Relaxed structures from a DFT study of gaseous WCl2; name: tungsten dichloride

They can include metastable forms and fragments. An ion may have rearranged or come apart. Learned potentials proposed many of the starting structures.

The neutral form of WCl2 (2 Cl and 1 W atoms, quintet), relaxed in ωB97X-D3(BJ):
3
pbc="F F F"
W -0.164 -0.328 0.361
Cl 2.087 -0.08 0.51
Cl -1.923 0.408 -0.87

The cation of WCl2 (2 Cl and 1 W atoms, charge +1, quartet), relaxed in ωB97X-D3(BJ):
3
pbc="F F F"
W -0.151 -0.135 0.379
Cl 2.016 -0.173 0.5
Cl -1.865 0.309 -0.879

The anion of WCl2 (2 Cl and 1 W atoms, charge -1, quartet), relaxed in ωB97X-D3(BJ):
3
pbc="F F F"
W 0.001 0 -0.001
Cl 0.758 -2.134 0.54
Cl -0.759 2.134 -0.539
